Relaxed structures from a DFT study of Si on Al's site next to a vacancy of O in Al2O3 (R-3c)

They can include metastable forms and reference structures, such as a clean host or a free molecule. Learned potentials proposed many of the starting structures, and made any amorphous part.

A periodic cell (Al75O113Si, charge -2, net moment 1 μB), relaxed in r2SCAN:
189
Lattice="4.7594 10.9914 -4.332 7.1392 -9.6175 -4.332 -11.8986 -1.3739 -4.332" pbc="T T T"
O -0.723 -1.486 -11.912
O 1.636 0.101 -11.916
O -0.93 1.378 -11.912
Al -0.011 0.001 -11.072
Al 0.011 -2.754 -10.582
Al -2.395 1.373 -10.595
Al 2.372 1.36 -10.593
O -1.651 -2.852 -9.752
O 3.123 -2.818 -9.771
O 0.718 1.255 -9.753
O -1.661 2.856 -9.759
O -1.664 5.383 -9.766
O -1.656 -5.375 -9.744
O -3.838 -4.119 -9.746
O 0.935 -4.125 -9.746
O -4.032 -1.265 -9.733
O 0.726 -1.26 -9.749
O 5.494 -1.273 -9.74
O -1.46 0 -9.74
O 3.297 -0.002 -9.75
O 5.469 1.242 -9.726
O -4.034 1.26 -9.73
O 3.059 2.834 -9.717
O -3.843 4.124 -9.748
O 0.891 4.115 -9.75
Al -4.77 -5.501 -8.913
Al -2.38 -1.373 -8.898
Al 2.376 -1.343 -8.904
Al 7.157 -1.346 -8.919
Al -4.756 2.747 -8.89
Al -0.016 2.736 -8.912
Al -2.385 6.869 -8.919
Al -0.031 -5.461 -8.844
Al 4.697 2.681 -8.839
Al 2.512 -4.029 -8.458
Al -4.774 -8.245 -8.433
Al -2.398 -4.121 -8.421
Al -4.765 0.003 -8.407
Al -0.008 -0.008 -8.42
Al 4.773 -0.012 -8.429
Al 9.52 0.02 -8.424
Al -2.383 4.121 -8.433
Al 2.363 4.116 -8.404
Al -4.758 8.245 -8.422
O 4.217 -4.133 -7.662
O -0.955 -9.633 -7.581
O -3.14 -8.37 -7.577
O -5.5 -6.759 -7.586
O -0.831 -6.795 -7.584
O -3.326 -5.493 -7.577
O -5.5 -4.232 -7.588
O -0.757 -4.225 -7.596
O -3.12 -2.637 -7.582
O 1.66 -2.574 -7.592
O 6.458 -2.604 -7.579
O -5.685 -1.383 -7.585
O -0.923 -1.385 -7.578
O 3.848 -1.356 -7.577
O 8.619 -1.36 -7.577
O -3.11 -0.113 -7.574
O 1.645 -0.088 -7.583
O 6.419 -0.107 -7.572
O -5.491 1.491 -7.561
O -0.731 1.476 -7.595
O 4.014 1.454 -7.559
O -3.296 2.736 -7.605
O 1.443 2.739 -7.575
O -5.49 4.011 -7.584
O -0.727 4.011 -7.601
O 8.766 4.031 -7.601
O -7.858 5.611 -7.577
O -3.102 5.628 -7.616
O 1.64 5.611 -7.58
O -5.674 6.868 -7.584
O -0.917 6.858 -7.599
O -3.105 8.138 -7.59
O 8.808 1.47 -7.529
O 6.192 2.717 -7.513
O 3.947 3.982 -7.477
Si 2.047 -5.88 -7.192
Al -7.162 -6.88 -6.759
Al -4.745 5.486 -6.757
Al -2.431 -6.887 -6.731
Al 0.009 -2.789 -6.742
Al -4.767 -2.747 -6.738
Al 4.805 -2.718 -6.743
Al 9.531 -2.739 -6.738
Al -7.138 1.363 -6.714
Al -2.377 1.38 -6.728
Al 2.374 1.371 -6.724
Al 7.141 1.379 -6.728
Al 0.003 5.494 -6.746
Al 4.763 5.474 -6.749
Al -2.35 9.63 -6.75
Al 2.367 -9.458 -6.26
Al -4.779 -5.496 -6.265
Al 4.754 -5.507 -6.329
Al -7.145 -1.378 -6.261
Al 2.372 -1.373 -6.26
Al 7.158 -1.363 -6.264
Al 0.015 2.748 -6.269
Al -2.36 6.878 -6.276
Al 2.391 6.875 -6.254
Al 7.128 6.857 -6.272
Al -0.025 -5.645 -6.153
Al -2.384 -1.371 -6.248
Al 4.765 2.745 -6.226
Al -9.509 2.751 -6.249
Al -4.748 2.767 -6.218
O 3.001 -5.525 -5.577
O -6.426 0.1 -5.457
O -1.613 2.633 -5.464
O -3.921 4.27 -5.547
O -1.413 5.507 -5.452
O 5.687 -6.852 -5.415
O -1.702 -5.622 -5.395
O 7.883 -5.605 -5.404
O -8.795 -4.014 -5.429
O -4.04 -4.015 -5.419
O 0.683 -3.984 -5.382
O 5.485 -4.017 -5.417
O -6.228 -2.761 -5.437
O -1.479 -2.748 -5.411
O 3.298 -2.739 -5.421
O -8.796 -1.49 -5.417
O -4.039 -1.486 -5.418
O 0.721 -1.474 -5.412
O 5.497 -1.484 -5.418
O -1.652 0.111 -5.416
O 3.104 0.103 -5.409
O -8.598 1.372 -5.417
O -3.832 1.383 -5.409
O 0.924 1.373 -5.412
O 5.675 1.365 -5.385
O 3.109 2.619 -5.388
O -6.403 2.676 -5.362
O 0.757 4.237 -5.434
O 5.49 4.236 -5.396
O 3.305 5.505 -5.394
O 0.748 6.774 -5.415
O 5.487 6.76 -5.415
O 3.112 8.36 -5.413
O 0.923 9.642 -5.417
O 3.125 -8.182 -5.291
O 0.739 -6.908 -5.14
Al 4.742 -8.226 -4.57
Al -2.391 -4.122 -4.57
Al 2.343 -4.104 -4.581
Al -9.518 0.004 -4.572
Al -0.013 0.005 -4.572
Al 4.755 -0.007 -4.568
Al -2.321 4.119 -4.605
Al 2.389 4.12 -4.568
Al 4.758 8.246 -4.573
Al -4.796 -0.002 -4.543
Al 2.313 -6.932 -4.219
Al -4.758 -2.756 -4.093
Al 4.749 -2.759 -4.105
Al -0.019 -2.742 -4.089
Al -2.402 1.401 -4.065
Al 2.378 1.37 -4.082
Al 0.032 5.524 -4.096
Al 4.763 5.495 -4.088
Al -7.127 1.382 -4.038
O 1.659 -5.38 -3.254
O 3.826 -4.129 -3.274
O -3.105 -2.863 -3.25
O -5.49 -1.343 -3.257
O 4.025 -1.27 -3.256
O -5.568 1.077 -3.282
O -0.712 1.256 -3.252
O -2.909 2.927 -3.304
O -0.815 4.156 -3.259
O -0.928 -4.132 -3.242
O 1.641 -2.85 -3.246
O -0.742 -1.263 -3.242
O -3.295 0.013 -3.244
O 1.459 -0.004 -3.246
O 4.022 1.253 -3.248
O 1.663 2.86 -3.244
O 3.85 4.12 -3.235
O 1.678 5.395 -3.25
Al -2.413 -1.355 -2.4
Al 2.374 -1.377 -2.407
Al 0.004 2.757 -2.418
Al -0.008 0.003 -1.926
O 0.919 -1.374 -1.083
O -1.642 -0.103 -1.069
O 0.73 1.486 -1.085
